Relaxed structures: amorphous Sn80Mg20 oxide

A learned potential made each cell by melting and quenching, and DFT then relaxed it at 0 K.

A cell of the glass, with its volume free (Mg7O65Sn29), relaxed in r2SCAN+rVV10:
101
Lattice="10.8782 0 0 0 10.8782 0 0 0 10.8782" pbc="T T T"
O 10.857 0.196 0.267
O 2.027 3.527 0.367
O 9.929 7.235 0.612
O 8.015 9.34 0.577
Sn 6.627 2.33 0.667
O 4.664 2.545 0.683
O 1.614 7.975 0.738
O 3.972 9.532 0.659
Sn 6.023 9.803 0.652
Mg 1.386 1.612 0.794
O 8.686 2.28 0.798
Mg 3.58 7.224 0.863
Sn 7.981 7.28 0.964
O 5.931 7.6 1.04
Sn 9.159 0.138 1.238
Sn 9.803 3.994 1.486
O 3.604 5.307 1.515
O 7.05 0.51 1.74
O 8.09 5.298 1.675
O 0.439 5.461 1.776
O 1.846 10.763 2.102
Sn 0.317 7.465 2.223
O 0.524 2.87 2.257
Sn 2.04 4.332 2.315
O 9.969 9.137 2.514
Sn 3.518 9.805 2.704
O 6.537 2.76 2.759
O 3.72 7.775 2.792
O 5.626 9.646 2.811
O 9.835 0.829 2.996
O 4.228 0.919 2.95
O 7.683 7.743 3.004
Sn 5.653 7.615 3.17
Sn 7.391 4.407 3.415
O 9.27 3.846 3.467
Sn 0.391 10.399 3.517
Sn 6.186 0.831 3.57
O 1.451 8.563 3.653
O 5.883 5.679 3.774
O 2.902 3.219 3.877
Mg 10.473 2.41 4.008
O 1.958 5.61 4.034
O 10.347 6.912 4.01
Sn 8.895 8.295 4.496
O 7.548 10.637 4.491
O 1.184 1.034 4.7
Sn 3.285 1.352 4.735
O 3.606 10.161 4.778
O 10.148 9.841 5.128
O 5.294 1.739 5.23
Sn 1.181 7.119 5.203
O 5.362 7.761 5.232
O 7.235 4.038 5.429
O 8.158 6.535 5.447
Sn 2.289 4.22 5.543
O 0.365 3.527 5.662
O 9.409 1.892 5.793
Sn 6.171 5.926 5.846
Sn 8.574 0.037 6.175
O 2.067 8.568 6.333
Sn 4.02 8.841 6.329
O 2.856 2.467 6.423
Mg 9.067 3.899 6.359
O 8.105 8.904 6.425
O 4.84 4.564 6.521
O 10.659 7.706 6.545
O 2.076 5.852 6.59
Sn 0.374 1.676 6.716
Sn 5.992 2.845 6.806
O 7.071 0.851 7.216
O 1.759 0.319 7.319
Sn 8.849 7.204 7.374
Sn 0.571 9.461 7.496
O 4.329 10.361 7.46
O 10.074 0.065 7.561
O 6.866 6.472 7.666
O 4.304 7.39 7.719
O 7.641 3.384 7.849
O 9.379 5.318 7.843
O 4.874 1.937 8.279
Mg 3.025 5.927 8.31
O 0.843 2.655 8.387
Sn 5.801 0.111 8.524
Sn 2.796 1.882 8.505
O 9.755 8.258 8.835
O 3.174 3.93 8.909
Sn 5.739 7.202 9.158
O 1.46 8.985 9.193
Sn 8.148 4.623 9.345
O 1.376 5.984 9.385
O 6.019 9.133 9.486
Mg 0.88 4.154 9.638
O 4.278 6.184 10.04
O 7.558 6.554 9.987
Sn 0.353 7.494 9.969
O 2.562 0.912 10.181
O 6.359 0.628 10.328
O 6.552 3.988 10.382
O 9.874 4.358 10.379
Sn 3.993 4.17 10.736
Mg 1.972 10.026 10.812

A cell of the glass, with its volume free (Mg7O63Sn28), relaxed in r2SCAN+rVV10:
98
Lattice="10.771 0 0 0 10.771 0 0 0 10.771" pbc="T T T"
O 9.166 1.501 0.063
Sn 1.786 6.077 0.071
O 5.628 8.659 0.141
O 8.653 9.105 0.124
O 0.51 10.158 0.392
O 7.166 3.068 0.532
Sn 5.327 3.972 0.64
Mg 4.883 6.832 0.556
Sn 9.215 3.551 0.77
O 3.111 4.59 0.789
O 0.457 4.735 0.921
Sn 10.277 8.323 0.974
O 6.787 0.216 1.224
O 6.273 5.683 1.223
Mg 2.169 0.081 1.309
Mg 8.748 0.142 1.647
Sn 1.731 3.294 1.66
O 9.457 6.645 1.887
O 1.406 7.311 1.869
Sn 5.796 9.376 2.071
O 10.479 2.671 2.16
O 4.828 3.239 2.375
O 4.545 7.662 2.365
O 3.886 10.167 2.43
O 2.402 1.63 2.546
O 8.279 4.195 2.459
Sn 7.623 6.125 2.579
O 9.754 9.491 2.564
O 7.218 8.033 2.758
Mg 0.284 5.912 2.897
Sn 2.807 8.243 3.069
O 1.708 4.427 3.347
O 8.66 1.213 3.404
O 1.607 9.819 3.408
Sn 9.333 3.071 3.879
O 6.314 10.058 3.881
Sn 3.495 0.707 3.966
O 6.144 5.558 4.043
Sn 5.598 3.618 4.109
O 9.887 4.957 4.217
Sn 10.576 9.41 4.356
O 5.19 1.667 4.468
O 0.186 7.463 4.538
Mg 7.424 8.566 4.64
Sn 7.123 0.92 4.665
O 2.984 7.17 4.698
O 7.401 3.005 4.813
Sn 2.015 3.673 5.137
O 3.984 4.338 5.163
O 0.122 2.698 5.254
Sn 4.675 6.34 5.29
O 8.842 9.898 5.316
O 3.726 9.968 5.348
O 8.277 6.943 5.441
O 2.555 1.726 5.497
Sn 10.054 6.099 5.799
O 5.903 7.849 5.815
O 0.684 10.478 5.895
O 1.192 5.171 6.219
O 6.582 0.138 6.396
O 8.796 1.669 6.609
Mg 5.263 9.543 6.676
Sn 0.032 1.422 6.809
Sn 2.475 10.391 6.817
O 5.864 5.238 6.903
O 3.673 6.377 7.095
O 8.833 5.083 7.212
Sn 7.198 6.735 7.157
Sn 8.271 10.53 7.342
Sn 1.772 6.738 7.496
O 10.605 7.073 7.492
O 8.028 8.597 7.685
O 2.384 8.668 7.912
O 3.493 3.026 7.973
O 4.101 10.75 8.008
Sn 8.644 3.337 8.143
O 1.629 0.889 8.177
Sn 4.26 4.799 8.194
O 10.051 10.695 8.243
O 5.444 8.396 8.371
O 10.512 2.575 8.452
O 6.981 2.501 8.609
O 2.157 5.434 8.957
Mg 9.58 6.243 9.106
O 7.141 10.605 9.109
O 7.619 6.667 9.169
Sn 3.317 1.535 9.298
Sn 3.883 9.015 9.427
Sn 7.207 8.61 9.616
O 9.179 4.433 9.801
Sn 0.069 0.863 9.854
O 5.088 5.26 9.873
O 0.169 7.166 10.22
Sn 6.811 1.383 10.311
O 4.867 2.156 10.422
O 3.269 10.585 10.449
O 3.216 7.49 10.517
O 1.673 1.954 10.686

A cell of the glass, with its volume free (Mg7O63Sn28), relaxed in r2SCAN+rVV10:
98
Lattice="10.7798 0 0 0 10.7798 0 0 0 10.7798" pbc="T T T"
O 6.552 6.481 0.125
Sn 7.174 8.357 0.386
O 3.723 6.124 0.803
O 10.559 0.124 0.933
O 4.897 0.785 0.901
Sn 7.456 4.882 1.142
O 2.969 3.147 1.179
O 8.736 3.375 1.34
O 1.615 8.02 1.279
O 7.534 0.828 1.433
O 5.732 3.995 1.41
O 0.438 4.337 1.365
Sn 3.665 8.016 1.5
Sn 10.284 9.034 1.494
Sn 0.896 6.204 1.692
Mg 0.934 2.426 1.763
O 5.682 8.552 1.848
O 8.195 9.025 2.097
Sn 4.056 4.692 2.242
Sn 3.907 1.642 2.353
O 2.084 1.001 2.632
Sn 8.599 1.997 2.701
O 10.296 7.277 2.669
O 7.645 5.975 2.836
Sn 6.725 10.304 2.823
O 2.267 5.536 3.054
O 0.375 9.646 3.216
O 10.494 1.881 3.276
O 3.341 8.468 3.402
O 4.934 0.312 3.451
O 4.773 6.126 3.508
Mg 6.339 7.305 3.549
O 3.984 3.2 3.648
O 7.648 3.299 4.037
O 7.788 0.736 4.098
Sn 0.949 0.536 4.253
O 6.272 9.068 4.421
Sn 3.101 6.698 4.527
O 10.157 4.773 4.643
Sn 8.239 5.204 4.594
Sn 10.772 8.277 4.596
Sn 4.318 9.678 4.809
O 9.046 7.428 5.06
O 1.336 7.077 5.303
O 2.347 10.075 5.31
O 1.88 1.832 5.51
O 10.437 10.149 5.52
Mg 3.274 3.306 5.566
O 6.799 6.428 5.569
Sn 7.444 2.045 5.68
O 4.121 7.892 5.839
O 9.566 1.915 6.075
O 3.719 5.334 6.128
O 4.687 0.253 6.215
O 5.703 2.875 6.261
Sn 10.433 3.684 6.277
O 8.244 4.143 6.414
O 1.529 4.223 6.428
Sn 8.035 7.841 6.687
O 7.598 0.381 6.863
Sn 2.73 0.542 6.962
Sn 5.205 6.615 6.958
Sn 9.635 0.192 7.22
O 6.303 8.302 7.495
Mg 5.939 10.29 7.558
Sn 2.205 5.595 7.669
O 9.356 8.985 7.684
O 0.846 0.619 7.845
O 3.346 2.365 7.818
O 8.838 6.548 8.025
O 1.151 7.212 7.998
Sn 5.409 2.849 8.221
O 6.095 5.288 8.21
O 10.046 4.024 8.27
O 3.546 9.94 8.253
Sn 8.052 4.677 8.382
O 3.775 6.661 8.494
O 5.612 0.978 8.912
O 7.293 2.907 8.959
Mg 2.544 8.384 8.965
Sn 10.294 7.705 9.082
O 9.317 0.647 9.172
O 1.797 4.521 9.33
O 0.791 9.192 9.64
O 4.464 3.806 9.679
Sn 0.46 0.404 9.87
Sn 2.724 2.837 9.9
Mg 4.887 5.729 9.971
O 6.498 9.804 10.017
Sn 4.403 10.598 10.048
Mg 7.488 0.977 10.057
O 2.576 0.838 10.166
Sn 10.621 4.32 10.207
O 8.672 5.028 10.281
O 0.646 2.428 10.439
O 0.195 6.327 10.466
O 3.788 8.772 10.502
O 9.145 8.307 10.646

A cell of the glass, with its volume free (Mg7O63Sn28), relaxed in r2SCAN+rVV10:
98
Lattice="10.7288 0 0 0 10.7288 0 0 0 10.7288" pbc="T T T"
O 10.308 0.218 0.274
O 2.549 10.693 0.393
Sn 5.314 2.357 0.499
O 1.768 5.227 0.475
O 9.602 6.937 0.535
O 7.77 9.299 0.674
O 1.246 8.098 0.851
O 7.773 4.89 0.974
Mg 2.878 6.931 1.003
O 7.091 1.644 1.138
Sn 5.859 5.762 1.051
O 1.217 2.497 1.352
Mg 8.512 0.2 1.524
O 10.27 4.836 1.716
O 5.236 9.564 1.694
O 9.432 1.989 1.911
O 5.619 3.902 1.856
O 4.436 1.6 2.137
Sn 7.83 3.216 2.195
O 4.442 6.596 2.237
O 7.002 7.097 2.216
Sn 1.419 4.405 2.271
Sn 8.82 6.129 2.35
Sn 3.547 10.606 2.423
O 10.563 9.997 2.786
Sn 0.32 1.307 2.886
O 1.868 6.352 2.943
O 2.895 8.802 2.881
Sn 1.016 8.245 3.022
O 3.157 4.04 3.298
Sn 5.894 8.488 3.26
O 9.813 7.532 3.365
O 2.141 0.861 3.494
Mg 4.987 2.933 3.534
O 8.288 4.648 3.597
O 8.158 10.722 3.558
O 0.687 3.305 3.795
O 6.931 2.539 4.008
Sn 3.723 5.914 4.059
O 4.983 10.162 4.075
Sn 9.341 9.299 4.439
Mg 2.471 2.5 4.48
O 7.437 8.482 4.6
O 10.204 1.407 4.731
O 5.18 7.233 4.664
O 5.001 4.524 5.004
Sn 8.076 1.279 5.124
O 0.546 8.757 5.06
O 4.228 1.928 5.166
Mg 7.2 4.21 5.293
O 2.543 6.558 5.551
Sn 10.622 3.196 5.653
O 7.814 5.908 6.007
Sn 4.684 10.682 5.99
O 8.698 2.97 6.148
O 2.772 10.21 6.074
O 9.113 10.498 6.139
O 1.892 3.374 6.197
O 10.668 5.126 6.15
Sn 6.529 7.54 6.203
O 6.579 0.712 6.491
Sn 4.317 3.371 6.597
Sn 1.876 8.645 6.776
O 5.259 8.945 6.927
Sn 9.453 6.482 6.969
O 8.4 8.184 6.986
O 6.284 3.459 7.11
Sn 1.812 5.538 7.11
O 0.482 7.308 7.383
O 5.871 6.279 7.645
O 4.283 1.461 7.733
O 3.531 4.643 7.861
O 2.834 7.269 8.018
Sn 8.573 9.986 7.963
Sn 6.443 1.81 8.314
O 1.87 9.883 8.613
Mg 6.985 4.952 8.709
O 8.202 1.008 8.794
O 1.051 4.957 8.847
O 8.889 6.016 8.863
Sn 4.616 7.141 8.857
O 7.051 9.034 8.937
O 1.226 1.824 9.023
O 9.841 8.979 9.225
Sn 2.988 0.945 9.337
O 6.305 3.311 9.684
Mg 2.857 4.407 9.751
O 5.349 0.665 9.886
O 9.59 3.565 9.986
O 6.585 6.717 10.136
Sn 8.32 7.796 10.052
O 4.336 8.629 10.077
O 3.593 2.67 10.249
Sn 0.882 9.566 10.339
Sn 10.492 5.307 10.359
O 4.211 5.814 10.393
Sn 10.71 2.095 10.529
Sn 5.96 9.631 10.575

A cell of the glass, with its volume free (Mg7O63Sn28), relaxed in r2SCAN+rVV10:
98
Lattice="10.6918 0 0 0 10.6918 0 0 0 10.6918" pbc="T T T"
O 7.327 4.085 0.141
O 10.278 3.513 0.191
Sn 5.653 2.96 0.458
Sn 6.707 6.021 0.657
O 5.03 10.005 0.843
O 4.909 4.799 0.882
O 1.826 1.705 0.985
O 8.565 6.611 1.03
O 8.151 9.549 1.159
Sn 1.314 10.478 1.296
O 2.335 4.208 1.428
O 4.365 1.865 1.543
Sn 4.132 8.276 1.529
O 0.35 6.166 1.577
O 6.827 1.959 1.778
O 5.783 7.231 1.83
O 2.092 8.723 1.799
Mg 0.45 4.183 2.035
O 3.264 6.621 2.436
Sn 5.571 0.391 2.512
O 9.261 4.391 2.451
Sn 2.866 2.579 2.636
O 10.528 10.444 2.593
Sn 7.833 3.215 3.027
Sn 8.846 9.402 3.035
O 2.279 0.565 3.094
O 6.614 4.886 3.123
Mg 4.649 5.483 3.099
Sn 9.306 6.253 3.101
Sn 1.503 7.265 3.078
O 9.101 1.709 3.309
O 10.29 7.964 3.32
O 4.552 9.362 3.257
O 1.144 3.016 3.628
O 7.082 10.367 3.712
O 7.784 7.569 3.761
Mg 0.337 1.179 3.928
O 3.743 3.851 3.96
O 0.741 5.65 3.984
O 4.607 1.152 4.187
O 5.156 6.918 4.642
Mg 6.031 8.78 4.621
Sn 3.279 10.307 4.626
O 7.019 2.591 4.762
O 2.188 8.28 4.755
O 8.8 5.356 4.914
Sn 6.861 5.93 5.005
O 9.307 10 4.989
Sn 8.352 1.154 5.095
Mg 5.089 2.862 5.192
Sn 1.699 4.34 5.207
O 10.165 1.864 5.645
O 1.613 0.082 5.656
O 4.433 9.276 5.908
O 5.722 4.594 6.039
O 2.916 5.581 6.137
Sn 3.623 7.396 6.098
Mg 0.959 8.951 6.297
O 2.277 2.76 6.398
O 7.048 8.624 6.383
O 0.299 4.521 6.648
O 10.085 7.701 6.661
Sn 9.58 5.787 6.841
O 7.754 0.534 6.897
Sn 8.859 9.325 6.872
Sn 0.735 1.314 7.046
O 4.95 2.024 7.017
O 7.598 6.165 7.009
O 2.298 8.24 7.548
O 4.965 6.994 7.568
O 10.532 10.208 7.59
Sn 6.074 5.175 7.924
Sn 3.459 2.89 8.057
Sn 6.458 1.322 8.2
O 7.223 3.371 8.213
Sn 6.244 8.366 8.222
O 10.329 2.383 8.467
O 2.188 1.299 8.577
O 5.528 10.167 8.66
O 8.144 9.008 8.8
O 4.494 4.487 8.915
O 9.345 5.338 8.96
O 6.559 6.622 9.449
Sn 8.803 3.317 9.494
O 2.266 3.706 9.476
Sn 1.914 8.175 9.464
O 4.99 1.889 9.617
O 7.955 1.256 9.691
O 1.398 6.212 9.709
Mg 4.152 0.083 9.957
Sn 0.942 2.272 10.014
O 10.58 8.376 10.094
Sn 9.014 10.145 10.207
O 2.459 9.894 10.287
O 3.619 7.291 10.413
O 10.663 0.448 10.527
Sn 10.185 6.41 10.482
Sn 3.058 5.261 10.574

A cell of the glass, with its volume free (Mg7O63Sn28), relaxed in r2SCAN+rVV10:
98
Lattice="10.661 0 0 0 10.661 0 0 0 10.661" pbc="T T T"
O 3.779 7.966 0.1
O 9.559 10.498 0.058
O 1.286 3.532 0.236
O 1.073 6.092 0.298
Mg 5.765 2.106 0.432
O 8.53 4.945 0.451
Sn 0.4 1.798 0.6
O 6.871 8.933 0.633
Sn 7.784 0.053 1.038
Sn 3.17 3.454 1.164
Sn 10.299 9.058 1.225
Sn 9.984 5.929 1.309
Sn 2.935 6.527 1.288
Sn 6.622 5.144 1.534
Mg 5.16 8.592 1.597
O 3.636 10.147 1.623
O 6.624 1.274 2.04
O 2.083 1.958 2.019
O 5.161 3.593 1.958
O 9.816 1.709 2.101
O 4.97 6.553 2.293
O 0.113 7.468 2.298
O 8.021 6.558 2.423
O 2.622 4.862 2.49
O 8.856 9.849 2.546
O 10.586 4.66 2.741
O 0.871 9.916 2.807
O 7.541 3.932 2.913
O 2.784 7.65 3.057
Sn 2.672 0.464 3.193
Sn 6.137 2.547 3.564
O 5.789 8.793 3.62
Sn 10.003 0.589 3.734
O 4.485 1.293 3.752
Sn 9.252 4.145 4.07
Sn 1.004 8.067 4.052
Sn 4.467 7.155 4.237
Sn 7.913 7.273 4.296
Sn 1.833 4.716 4.361
O 1.142 1.167 4.514
O 8.919 2.274 4.514
O 9.669 8.23 4.512
O 3.373 9.835 4.608
Sn 5.39 10.395 4.779
O 1.031 6.36 4.949
O 6.808 1.092 4.971
O 3.639 5.514 5.038
O 6.197 6.44 5.04
O 5.957 3.664 5.157
O 8.704 5.632 5.223
O 2.799 3.183 5.349
O 0.261 3.821 5.33
O 9.23 10.639 5.453
O 1.143 9.05 5.824
O 7.608 8.361 6.082
O 4.353 8.019 6.153
Sn 1.209 2.242 6.344
Sn 4.427 4.087 6.282
Sn 8.302 1.715 6.366
Sn 9.649 8.947 6.422
Sn 2.947 9.658 6.63
O 4.976 10.467 6.743
Sn 6.159 7.157 6.991
O 2.396 0.827 7.144
Mg 9.181 5.511 7.131
O 10.164 1.721 7.221
O 10.127 7.214 7.349
O 8.026 3.481 7.414
O 7.831 0.327 7.748
O 4.692 2.973 7.85
O 4.858 5.744 7.774
O 1.905 3.31 8.023
O 7.624 6.346 8.216
O 10.354 9.599 8.193
O 2.611 8.806 8.442
O 1.913 6.368 8.451
Sn 6.03 10.534 8.49
O 6.11 8.485 8.63
Mg 3.206 1.844 8.693
Mg 9.687 0.619 8.81
O 10.017 4.862 8.805
Sn 0.673 7.936 8.778
Mg 3.714 7.012 8.92
O 4.239 0.136 9.292
Mg 5.027 4.29 9.307
Sn 1.28 4.697 9.283
Sn 8.43 3.742 9.402
Sn 7.434 7.475 9.934
O 9.559 2.229 9.968
O 1.619 0.773 10.06
O 6.8 0.778 10.109
O 6.628 3.64 10.249
O 4.05 2.558 10.354
Sn 2.881 9.866 10.406
O 3.5 5.153 10.501
O 6.079 6.237 10.613
O 9.377 7.596 10.585
O 1.168 8.75 10.62
